Relaxed structures: Im-3m Nb(110) on Pm-3m NbIr3(110)

8 cells of Nb(110) on 3 of NbIr3(110), with [001] along [1-11]; the film is strained by +2.2% and +2.2% in the plane and −3.3% along its normal. The learned potential PET-MAD placed the film on the substrate, for up to three pairs of terminations. DFT then relaxed up to 6 Å on each side of the interface, with the rest of the substrate held and the rest of the film rigid, and the same atoms of each slab alone.

The interface (Ir45Nb55), relaxed in r2SCAN+rVV10:
100
Lattice="3.8878 5.4981 0 -7.7755 5.4981 0 0 0 38.4" pbc="T T F"
Nb -3.886 2.751 7.642
Nb 0.002 2.751 7.642
Nb -3.886 8.249 7.642
Ir -3.887 5.492 7.656
Ir 0.001 5.492 7.656
Ir -3.887 10.99 7.656
Ir -1.944 1.382 8.805
Ir -1.944 4.11 8.803
Ir 1.944 4.11 8.803
Ir -5.832 6.88 8.805
Ir -1.944 6.88 8.805
Ir -1.944 9.608 8.803
Ir -0.001 2.746 10.236
Ir -3.889 8.244 10.236
Ir -0.001 8.244 10.236
Nb 0 0 10.257
Nb -3.888 5.498 10.257
Nb 0 5.498 10.257
Ir -1.944 1.375 11.629
Ir -1.943 4.119 11.631
Ir 1.945 4.119 11.631
Ir -5.831 6.873 11.629
Ir -1.944 6.873 11.629
Ir -1.943 9.617 11.631
Ir 0 0 13.007
Nb -3.888 2.749 13.007
Nb 0 2.749 13.007
Ir -3.888 5.498 13.007
Ir 0 5.498 13.007
Nb -3.888 8.247 13.007
Ir -1.944 1.375 14.381
Ir -5.832 4.124 14.381
Ir -1.944 4.124 14.381
Ir 1.944 4.124 14.381
Ir -5.832 6.873 14.381
Ir -1.944 6.873 14.381
Ir 0.002 2.749 15.758
Nb -7.769 5.494 15.78
Nb -3.895 5.503 15.78
Nb 0 5.498 15.804
Ir -3.888 8.247 15.769
Ir -0.002 8.247 15.758
Ir -1.938 1.369 17.104
Ir -1.95 4.129 17.104
Ir 1.945 4.126 17.097
Ir -5.83 6.876 17.11
Ir -1.945 6.87 17.097
Ir -1.946 9.618 17.11
Nb -0.026 2.772 18.534
Ir -3.89 5.529 18.514
Ir 0 5.498 18.502
Nb 0.026 8.225 18.534
Ir -3.885 10.966 18.514
Nb -3.888 8.247 18.62
Ir -1.875 1.36 19.842
Ir -5.782 4.148 19.83
Ir -2.012 4.138 19.841
Ir 1.94 4.144 19.834
Ir -5.88 6.849 19.829
Ir -1.94 6.853 19.834
Nb -7.469 5.508 21.528
Nb -4.191 5.489 21.526
Nb -0.39 2.719 21.693
Nb -3.495 2.78 21.693
Nb -5.287 8.212 21.924
Nb -2.485 8.282 21.925
Nb -1.363 5.461 21.994
Nb 1.366 5.535 21.995
Nb -1.418 1.397 24.056
Nb -2.466 4.101 24.056
Nb 0.486 4.078 24.11
Nb -5.323 4.171 24.056
Nb -6.337 6.824 24.056
Nb -3.431 6.845 24.091
Nb -0.483 6.918 24.11
Nb -4.341 9.649 24.091
Nb -3.4 2.748 26.307
Nb -0.485 2.748 26.307
Nb -7.288 5.497 26.307
Nb -4.372 5.497 26.307
Nb -1.457 5.497 26.307
Nb 1.459 5.497 26.307
Nb -5.344 8.246 26.307
Nb -2.428 8.246 26.307
Nb -1.458 1.371 28.592
Nb -5.346 4.12 28.592
Nb -2.43 4.12 28.592
Nb 0.486 4.12 28.592
Nb -6.318 6.87 28.592
Nb -3.402 6.87 28.592
Nb -0.486 6.87 28.592
Nb -4.374 9.619 28.592
Nb -3.403 2.743 30.751
Nb -0.487 2.743 30.751
Nb -7.291 5.492 30.751
Nb -4.375 5.492 30.751
Nb -1.459 5.492 30.751
Nb 1.457 5.493 30.751
Nb -5.347 8.242 30.751
Nb -2.431 8.242 30.751

The strained slab of Im-3m Nb(110) alone (Nb40), relaxed in r2SCAN+rVV10:
40
Lattice="3.8878 5.4981 0 -7.7755 5.4981 0 0 0 22.4" pbc="T T F"
Nb -3.4 2.743 6.816
Nb -0.482 2.742 6.816
Nb -7.286 5.491 6.816
Nb -4.37 5.49 6.815
Nb -1.456 5.492 6.816
Nb 1.462 5.491 6.816
Nb -5.344 8.241 6.816
Nb -2.426 8.24 6.816
Nb -1.453 1.369 8.958
Nb -5.341 4.119 8.958
Nb -2.425 4.119 8.958
Nb 0.49 4.119 8.958
Nb -6.313 6.868 8.958
Nb -3.397 6.868 8.958
Nb -0.482 6.868 8.958
Nb -4.369 9.617 8.958
Nb -3.396 2.746 11.202
Nb -0.48 2.746 11.202
Nb -7.284 5.495 11.202
Nb -4.368 5.495 11.202
Nb -1.452 5.495 11.202
Nb 1.464 5.495 11.202
Nb -5.34 8.244 11.202
Nb -2.424 8.244 11.202
Nb -1.454 1.369 13.487
Nb -5.342 4.119 13.487
Nb -2.426 4.119 13.487
Nb 0.49 4.119 13.487
Nb -6.314 6.868 13.487
Nb -3.398 6.868 13.487
Nb -0.482 6.868 13.487
Nb -4.37 9.617 13.487
Nb -3.398 2.741 15.646
Nb -0.483 2.741 15.646
Nb -7.286 5.49 15.646
Nb -4.37 5.49 15.646
Nb -1.455 5.49 15.646
Nb 1.461 5.49 15.646
Nb -5.342 8.239 15.646
Nb -2.427 8.239 15.646

The interface (Ir45Nb55), relaxed in r2SCAN+rVV10:
100
Lattice="3.8878 5.4981 0 -7.7755 5.4981 0 0 0 38.4" pbc="T T F"
Ir -5.828 4.139 7.606
Ir -1.94 4.139 7.606
Ir 1.948 4.139 7.606
Ir -5.83 6.86 7.607
Ir -1.942 6.86 7.607
Ir 1.946 6.86 7.607
Nb 0.002 0.004 8.762
Nb -3.886 5.502 8.762
Nb 0.002 5.502 8.762
Ir -3.885 2.75 8.885
Ir 0.003 2.75 8.885
Ir -3.885 8.248 8.885
Ir -5.833 4.126 10.239
Ir -1.945 4.126 10.239
Ir 1.943 4.126 10.239
Ir -5.83 6.866 10.238
Ir -1.943 6.866 10.238
Ir 1.945 6.866 10.238
Ir 0 0.001 11.607
Nb -3.887 2.751 11.573
Nb 0.001 2.751 11.573
Ir -3.888 5.499 11.607
Ir 0 5.499 11.607
Nb -3.887 8.249 11.573
Ir -1.944 1.375 12.969
Ir -5.832 4.124 12.969
Ir -1.944 4.124 12.969
Ir 1.944 4.124 12.969
Ir -5.832 6.873 12.969
Ir -1.944 6.873 12.969
Nb 0 0 14.344
Ir -3.888 2.749 14.344
Ir 0 2.749 14.344
Nb -3.888 5.498 14.344
Nb 0 5.498 14.344
Ir -3.888 8.247 14.344
Ir -1.939 1.377 15.724
Ir -5.828 4.122 15.726
Ir -1.949 4.12 15.724
Ir 1.948 4.118 15.731
Ir -5.835 6.874 15.726
Ir -1.948 6.878 15.731
Nb -3.881 2.744 17.105
Nb -0.007 2.754 17.105
Ir -7.764 5.498 17.067
Ir -3.9 5.497 17.067
Ir 0 5.498 17.056
Nb -3.888 8.247 17.086
Ir -1.935 1.37 18.503
Ir -1.953 4.127 18.503
Ir 1.943 4.112 18.516
Ir -5.848 6.897 18.526
Ir -1.943 6.883 18.517
Ir -1.928 9.597 18.526
Nb -7.743 5.478 19.704
Nb -3.921 5.517 19.705
Nb 0.001 5.497 19.691
Ir -3.827 2.734 19.861
Ir -0.062 2.763 19.862
Ir -3.888 8.246 19.871
Nb -1.581 1.429 21.698
Nb -5.541 4.124 21.664
Nb -2.314 4.066 21.699
Nb -6.13 6.868 21.665
Nb 0.565 4.098 22.039
Nb -3.333 6.812 22.049
Nb -0.576 6.897 22.036
Nb -4.453 9.68 22.046
Nb -0.493 2.727 24.106
Nb -3.405 2.767 24.105
Nb -7.258 5.541 24.126
Nb -4.416 5.451 24.126
Nb -5.343 8.225 24.137
Nb -2.443 8.266 24.137
Nb -1.476 5.443 24.163
Nb 1.466 5.55 24.163
Nb -1.463 1.371 26.367
Nb -5.351 4.121 26.367
Nb -2.435 4.121 26.367
Nb 0.481 4.121 26.367
Nb -6.323 6.87 26.367
Nb -3.407 6.87 26.367
Nb -0.491 6.87 26.367
Nb -4.379 9.619 26.367
Nb -3.409 2.744 28.652
Nb -0.493 2.744 28.652
Nb -7.296 5.493 28.652
Nb -4.381 5.493 28.652
Nb -1.465 5.493 28.652
Nb 1.451 5.493 28.652
Nb -5.353 8.242 28.652
Nb -2.437 8.242 28.652
Nb -1.466 1.367 30.811
Nb -5.353 4.116 30.811
Nb -2.438 4.116 30.811
Nb 0.478 4.116 30.811
Nb -6.325 6.865 30.811
Nb -3.409 6.865 30.811
Nb -0.494 6.865 30.811
Nb -4.381 9.614 30.811
